Relaxed structures: Pm-3n Mo3Si(110) on P-4m2 AlInP2(100) [zincblende (110)]

2 cells of Mo3Si(110) on 3 of AlInP2(100), with [1-10] along [011]; the film is strained by +0.9% and +0.3% in the plane and −0.3% along its normal. The learned potential PET-MAD placed the film on the substrate, for up to three pairs of terminations. DFT then relaxed up to 6 Å on each side of the interface, with the rest of the substrate held and the rest of the film rigid, and the same atoms of each slab alone.

The interface (15 Al, 15 In, 48 Mo, 30 P and 16 Si atoms), relaxed in r2SCAN+rVV10:
124
Lattice="3.9996 5.688 0 -7.9992 5.688 0 0 0 46.08" pbc="T T F"
P -2.005 3.938 7.099
P 1.995 3.938 7.099
P -2.005 9.625 7.099
In -4.005 5.266 7.681
In -0.006 5.266 7.681
In -4.005 10.954 7.681
P 0 1.528 9.237
Al -1.999 2.82 9.188
P -4 7.216 9.237
P 0 7.216 9.237
Al -5.999 8.508 9.188
Al -1.999 8.508 9.188
P -1.998 4.105 11.23
P 2.001 4.105 11.23
P -1.999 9.793 11.23
In -3.997 5.67 11.277
In 0.002 5.67 11.277
In -3.997 11.358 11.277
P 0 1.55 13.245
Al -2 2.844 13.245
Al 2 2.844 13.245
P -4 7.238 13.245
P 0 7.238 13.245
Al -2 8.532 13.245
In 0 0 15.245
P -2 4.138 15.245
P 2 4.138 15.245
In -4 5.688 15.245
In 0 5.688 15.245
P -2 9.826 15.245
P 0 1.55 17.245
Al -2 2.844 17.245
Al 2 2.844 17.245
P -4 7.238 17.245
P 0 7.238 17.245
Al -2 8.532 17.245
In 0 0 19.245
P -2 4.138 19.245
P 2 4.138 19.245
In -4 5.688 19.245
In 0 5.688 19.245
P -2 9.826 19.245
P -4.034 7.367 21.149
Al -1.914 2.809 21.174
Al -1.946 8.488 21.195
P 0.082 7.241 21.261
P 0.006 1.421 21.375
Al 1.9 2.882 21.354
In -3.923 5.481 22.728
P -1.665 4.394 22.88
P -1.948 9.764 23.152
P 1.912 3.981 23.545
In -4.044 11.211 23.455
In 0.262 6.209 23.629
Al -2.301 3.362 24.816
P -4.253 6.166 25.155
Al -1.213 9.334 25.414
Al -5.082 8.357 25.459
P -1.034 1.07 25.824
P -1.144 5.311 25.963
Mo 0.504 7.403 26.251
Mo 1.144 4.427 26.398
Mo -2.623 7.279 26.475
Mo -3.586 10.448 26.501
Mo -3.196 4.527 27.321
Mo -5.235 5.984 27.344
Mo 0.865 1.777 27.406
Mo -1.168 3.127 27.4
Mo 2.277 5.955 28.09
Mo -1.654 8.827 28.137
Mo -4.617 8.888 28.094
Mo -0.617 6.049 28.183
Si -3.169 2.428 28.998
Si 0.868 3.908 29.026
Si -7.196 5.293 29.039
Si -3.171 6.714 28.98
Mo -0.68 1.728 29.863
Mo -4.674 4.577 29.853
Mo -1.652 4.608 29.886
Mo -5.641 7.446 29.865
Mo 2.837 4.576 30.734
Mo -1.166 7.432 30.733
Mo -3.156 8.854 30.721
Mo 0.836 6.002 30.764
Mo -2.679 3.157 31.574
Mo 0.337 3.16 31.576
Mo -6.657 6.015 31.586
Mo -3.662 6.012 31.574
Si -1.159 1.03 32.444
Si -5.159 3.874 32.444
Si -1.159 5.296 32.443
Si -5.159 8.14 32.443
Mo 1.34 4.585 33.305
Mo -2.659 7.429 33.305
Mo 0.34 7.429 33.305
Mo -3.66 10.273 33.305
Mo 0.841 1.742 34.166
Mo -1.159 3.163 34.166
Mo -3.158 4.586 34.166
Mo -5.159 6.007 34.166
Mo -0.658 6.008 35.031
Mo 2.34 6.005 35.031
Mo -1.66 8.849 35.031
Mo -4.657 8.851 35.031
Si -3.163 2.444 35.889
Si 0.847 3.885 35.891
Si -7.162 5.288 35.889
Si -3.153 6.729 35.891
Mo -0.607 1.816 36.709
Mo -1.712 4.512 36.71
Mo -4.606 4.66 36.709
Mo -5.712 7.356 36.71
Mo 2.843 4.585 37.567
Mo 0.844 6.006 37.565
Mo -1.157 7.428 37.567
Mo -3.155 8.85 37.565
Mo -2.715 3.073 38.496
Mo 0.406 3.252 38.495
Mo -6.715 5.917 38.496
Mo -3.594 6.096 38.495
Si -1.108 1.092 39.077
Si -5.107 3.936 39.077
Si -1.202 5.226 39.074
Si -5.202 8.07 39.074

The strained slab of Pm-3n Mo3Si(110) alone (48 Mo and 16 Si atoms), relaxed in r2SCAN+rVV10:
64
Lattice="3.9996 5.688 0 -7.9992 5.688 0 0 0 25.6" pbc="T T F"
Mo 1.114 4.42 6.533
Mo -2.916 7.291 6.53
Mo 0.61 7.469 6.533
Mo -3.386 10.299 6.528
Mo 0.851 1.675 7.422
Mo -1.142 3.11 7.44
Mo -3.144 4.521 7.424
Mo -5.152 5.936 7.441
Mo 2.305 5.892 7.989
Mo -0.61 6.011 7.984
Mo -1.683 8.728 7.988
Mo -4.61 8.843 7.992
Si -3.151 2.382 9.037
Si 0.856 3.826 9.033
Si -7.157 5.22 9.031
Si -3.144 6.669 9.03
Mo -0.671 1.629 9.824
Mo -4.67 4.471 9.826
Mo -1.624 4.582 9.824
Mo -5.626 7.418 9.824
Mo 2.851 4.524 10.696
Mo 0.852 5.946 10.691
Mo -1.149 7.367 10.699
Mo -3.147 8.79 10.691
Mo -2.634 3.115 11.551
Mo 0.34 3.088 11.551
Mo -3.661 5.933 11.55
Mo -6.636 5.958 11.551
Si -1.148 0.969 12.408
Si -5.148 3.813 12.408
Si -1.148 5.235 12.406
Si -5.148 8.079 12.406
Mo 1.351 4.524 13.269
Mo -2.648 7.368 13.269
Mo 0.351 7.368 13.268
Mo -3.649 10.212 13.268
Mo 0.852 1.681 14.129
Mo -1.148 3.103 14.13
Mo -3.147 4.525 14.129
Mo -5.148 5.947 14.13
Mo -0.647 5.947 14.995
Mo 2.351 5.944 14.994
Mo -4.646 8.791 14.995
Mo -1.648 8.788 14.994
Si -3.151 2.383 15.853
Si 0.858 3.824 15.855
Si -7.151 5.227 15.853
Si -3.142 6.668 15.855
Mo -0.596 1.755 16.673
Mo -1.701 4.451 16.674
Mo -4.595 4.599 16.673
Mo -5.701 7.295 16.674
Mo 2.854 4.524 17.531
Mo 0.856 5.945 17.529
Mo -1.146 7.368 17.531
Mo -3.144 8.789 17.529
Mo -2.704 3.012 18.46
Mo 0.417 3.191 18.459
Mo -6.703 5.856 18.46
Mo -3.583 6.035 18.459
Si -1.097 1.031 19.041
Si -5.096 3.875 19.041
Si -1.191 5.165 19.037
Si -5.19 8.009 19.037

The interface (15 Al, 15 In, 48 Mo, 30 P and 16 Si atoms), relaxed in r2SCAN+rVV10:
124
Lattice="3.9996 5.688 0 -7.9992 5.688 0 0 0 46.08" pbc="T T F"
P -0.003 1.447 6.789
P -4.002 7.135 6.789
P -0.003 7.135 6.789
Al -2.002 2.474 7.463
Al -6.002 8.162 7.463
Al -2.002 8.162 7.463
In 0.002 0.021 8.914
In -3.998 5.709 8.914
In 0.002 5.709 8.914
P -2 4.163 9.082
P 2 4.163 9.082
P -2 9.851 9.082
P 0.001 1.526 11.001
P -3.999 7.214 11.001
P 0.001 7.214 11.001
Al -1.999 2.829 11.058
Al -5.998 8.517 11.058
Al -1.998 8.517 11.058
In 0 0 13.03
P -2 4.138 13.03
P 2 4.138 13.03
In -4 5.688 13.03
In 0 5.688 13.03
P -2 9.826 13.03
P 0 1.55 15.03
Al -2 2.844 15.03
Al 2 2.844 15.03
P -4 7.238 15.03
P 0 7.238 15.03
Al -2 8.532 15.03
In 0 0 17.03
P -2 4.138 17.03
P 2 4.138 17.03
In -4 5.688 17.03
In 0 5.688 17.03
P -2 9.826 17.03
P 0 1.55 19.03
Al -2 2.844 19.03
Al 2 2.844 19.03
P -4 7.238 19.03
P 0 7.238 19.03
Al -2 8.532 19.03
P 2.008 4.145 21.04
P -2.028 4.168 21.026
In -4.018 5.707 21.037
In 0.005 5.682 21.038
In 3.986 5.686 21.045
P -2.006 9.845 20.983
Al -1.981 8.474 22.896
P -0.035 1.644 22.96
Al 1.974 2.837 23.026
Al -2.03 2.907 23.038
P -4.012 7.247 23.047
P 0.012 7.187 23.063
P -1.865 9.644 24.904
P -1.906 4.123 25.196
In -3.934 5.84 25.161
P 1.794 3.527 25.375
In 0.025 6.059 25.399
In 0.018 1.345 25.459
Mo -2.39 2.348 26.799
Mo -6.344 5.237 26.808
Mo 2.416 5.225 26.838
Mo -1.692 8.088 26.781
Mo -0.019 3.744 27.555
Mo -2.037 5.234 27.583
Mo -5.989 8.04 27.609
Mo -4.016 6.629 27.81
Mo -4.53 3.727 28.401
Mo 0.477 6.624 28.406
Mo -3.481 9.505 28.411
Mo -0.482 0.954 28.457
Si -2.011 3.093 29.264
Si 1.981 4.49 29.274
Si -2.004 7.345 29.341
Si -6.005 5.912 29.359
Mo 0.491 2.375 30.142
Mo -0.512 5.208 30.119
Mo -3.511 5.162 30.174
Mo -4.507 8.112 30.177
Mo 1.988 6.637 30.992
Mo -0.009 8.043 31.002
Mo -2.008 9.48 31.028
Mo -4.011 10.914 31.016
Mo -1.509 3.783 31.862
Mo 1.49 3.81 31.869
Mo -5.506 6.647 31.877
Mo -2.508 6.626 31.862
Si -0.007 1.661 32.73
Si -4.007 4.505 32.73
Si -0.008 5.927 32.729
Si -4.007 8.771 32.729
Mo -2.508 2.371 33.591
Mo -6.508 5.215 33.591
Mo 2.492 5.215 33.592
Mo -1.508 8.059 33.592
Mo -0.008 3.794 34.452
Mo -2.007 5.216 34.452
Mo -4.007 6.638 34.452
Mo -6.006 8.06 34.452
Mo -0.508 0.947 35.317
Mo -4.508 3.791 35.317
Mo 0.494 6.638 35.317
Mo -3.506 9.482 35.317
Si -2.011 3.074 36.175
Si 1.998 4.516 36.177
Si -6.01 5.918 36.175
Si -2.001 7.36 36.177
Mo 0.545 2.446 36.995
Mo -0.561 5.143 36.996
Mo -3.455 5.29 36.995
Mo -4.56 7.987 36.996
Mo 1.996 6.636 37.851
Mo -0.005 8.059 37.853
Mo -2.004 9.48 37.851
Mo -4.005 10.903 37.853
Mo -1.563 3.704 38.783
Mo 1.557 3.882 38.781
Mo -5.563 6.548 38.783
Mo -2.442 6.726 38.781
Si 0.044 1.722 39.363
Si -3.956 4.566 39.363
Si -0.05 5.856 39.36
Si -4.05 8.7 39.36

The interface (15 Al, 15 In, 48 Mo, 30 P and 16 Si atoms), relaxed in r2SCAN+rVV10:
124
Lattice="3.9996 5.688 0 -7.9992 5.688 0 0 0 46.08" pbc="T T F"
P -0.003 1.447 6.732
P -4.002 7.135 6.732
P -0.003 7.135 6.732
Al -2.002 2.474 7.407
Al -6.002 8.162 7.407
Al -2.002 8.162 7.407
In 0.002 0.021 8.857
In -3.998 5.709 8.857
In 0.002 5.709 8.857
P -2 4.163 9.025
P 2 4.163 9.025
P -2 9.851 9.025
P 0.001 1.526 10.944
P -3.999 7.214 10.944
P 0.001 7.214 10.944
Al -1.999 2.829 11.002
Al -5.998 8.517 11.002
Al -1.998 8.517 11.002
In 0 0 12.973
P -2 4.138 12.973
P 2 4.138 12.973
In -4 5.688 12.973
In 0 5.688 12.973
P -2 9.826 12.973
P 0 1.55 14.973
Al -2 2.844 14.973
Al 2 2.844 14.973
P -4 7.238 14.973
P 0 7.238 14.973
Al -2 8.532 14.973
In 0 0 16.973
P -2 4.138 16.973
P 2 4.138 16.973
In -4 5.688 16.973
In 0 5.688 16.973
P -2 9.826 16.973
P 0 1.55 18.973
Al -2 2.844 18.973
Al 2 2.844 18.973
P -4 7.238 18.973
P 0 7.238 18.973
Al -2 8.532 18.973
P 1.953 4.222 20.942
In -3.957 5.568 20.855
P -2.018 9.847 20.902
In -0.009 0.022 21.016
P -1.913 4.135 20.951
In -0.004 5.855 21.138
P -4.018 7.245 22.711
Al 1.921 2.781 22.796
Al -2.012 8.507 22.82
Al -1.927 2.907 22.999
P -0.008 1.472 23.087
P -0.002 7.36 23.314
In -0.96 4.937 24.642
In -4.058 5.999 24.837
P -2.601 9.693 24.764
P 1.999 3.461 25.097
In -7.013 6.556 25.52
Si 1.382 5.328 26.079
P -2.836 3.514 26.235
Si -2.635 7.907 26.166
Mo -0.32 7.079 26.526
Mo -4.242 9.856 26.61
Mo -5.141 4.437 26.721
Mo -1.299 1.699 26.824
Mo 1.26 2.951 27.527
Mo -4.727 7.184 27.626
Mo -0.721 4.362 27.697
Mo -2.724 5.746 27.693
Mo -7.258 5.747 28.403
Mo -3.343 2.871 28.493
Mo 1.789 5.826 28.49
Mo -2.226 8.65 28.49
Si -0.752 2.215 29.324
Si -4.772 5.054 29.339
Si -0.742 6.491 29.308
Si -4.75 9.343 29.269
Mo -2.274 4.323 30.198
Mo 0.742 4.333 30.184
Mo -6.271 7.181 30.153
Mo -3.264 7.194 30.178
Mo 3.243 5.761 31.034
Mo 1.234 7.176 31.047
Mo -2.771 10.034 31.035
Mo -0.774 8.598 31.062
Mo -0.264 2.912 31.891
Mo -4.264 5.756 31.891
Mo -1.265 5.758 31.891
Mo -5.265 8.602 31.891
Si -2.765 3.623 32.752
Si 1.235 5.045 32.753
Si -6.764 6.467 32.752
Si -2.765 7.889 32.753
Mo -1.264 1.491 33.614
Mo -5.264 4.335 33.614
Mo -0.264 7.179 33.614
Mo -4.264 10.023 33.614
Mo 1.241 2.929 34.464
Mo -0.752 4.346 34.464
Mo -2.758 5.773 34.464
Mo -4.752 7.19 34.464
Mo -3.262 2.918 35.306
Mo 1.726 5.742 35.348
Mo -7.261 5.763 35.306
Mo -2.274 8.586 35.348
Si -0.748 2.225 36.156
Si -4.747 5.069 36.156
Si -0.752 6.486 36.166
Si -4.752 9.33 36.166
Mo -2.212 4.408 37.004
Mo -6.211 7.252 37.004
Mo 0.715 4.309 37.168
Mo -3.285 7.153 37.168
Mo 3.278 5.786 37.797
Mo 1.243 7.239 37.801
Mo -0.721 8.63 37.797
Mo -2.756 10.083 37.801
Mo -0.382 2.741 38.724
Mo -4.382 5.585 38.724
Mo -1.225 5.811 38.658
Mo -5.224 8.655 38.658
Si -2.715 3.699 39.417
Si -6.715 6.543 39.417

The strained slab of Pm-3n Mo3Si(110) alone (48 Mo and 16 Si atoms), relaxed in r2SCAN+rVV10:
64
Lattice="3.9996 5.688 0 -7.9992 5.688 0 0 0 26.88" pbc="T T F"
Si 1.303 5.139 6.781
Si -2.696 7.983 6.781
Mo -1.207 1.56 7.514
Mo -5.207 4.404 7.514
Mo -0.388 6.995 7.454
Mo -4.388 9.839 7.454
Mo 1.258 2.988 8.398
Mo -0.703 4.379 8.397
Mo -2.741 5.832 8.398
Mo -4.703 7.223 8.397
Mo -3.258 2.918 8.975
Mo -7.258 5.762 8.975
Mo 1.811 5.863 9.18
Mo -2.188 8.706 9.18
Si -0.741 2.232 10.026
Si -4.741 5.076 10.026
Si -0.724 6.522 10.03
Si -4.724 9.366 10.03
Mo -2.271 4.322 10.841
Mo -6.271 7.166 10.841
Mo 0.765 4.374 10.896
Mo -3.234 7.218 10.896
Mo 3.26 5.778 11.73
Mo 1.25 7.208 11.729
Mo -0.739 8.622 11.73
Mo -2.75 10.052 11.729
Mo -0.254 2.923 12.578
Mo -4.254 5.766 12.578
Mo -1.256 5.769 12.579
Mo -5.255 8.613 12.579
Si -2.755 3.634 13.439
Si 1.244 5.056 13.44
Si -6.755 6.478 13.439
Si -2.755 7.9 13.44
Mo -1.255 1.502 14.302
Mo -5.255 4.346 14.302
Mo -0.255 7.19 14.301
Mo -4.254 10.034 14.301
Mo 1.251 2.94 15.151
Mo -0.742 4.357 15.151
Mo -2.749 5.784 15.151
Mo -4.742 7.201 15.151
Mo -3.252 2.929 15.993
Mo -7.252 5.773 15.993
Mo 1.735 5.753 16.035
Mo -2.264 8.597 16.035
Si -0.738 2.236 16.844
Si -4.737 5.08 16.844
Si -0.743 6.497 16.853
Si -4.742 9.341 16.853
Mo -2.202 4.419 17.692
Mo -6.202 7.263 17.692
Mo 0.724 4.32 17.855
Mo -3.275 7.164 17.855
Mo 3.288 5.797 18.485
Mo 1.253 7.25 18.488
Mo -0.712 8.641 18.485
Mo -2.747 10.094 18.488
Mo -1.215 5.822 19.346
Mo -5.215 8.665 19.346
Mo -0.372 2.752 19.411
Mo -4.372 5.596 19.411
Si -2.705 3.709 20.105
Si -6.705 6.553 20.105
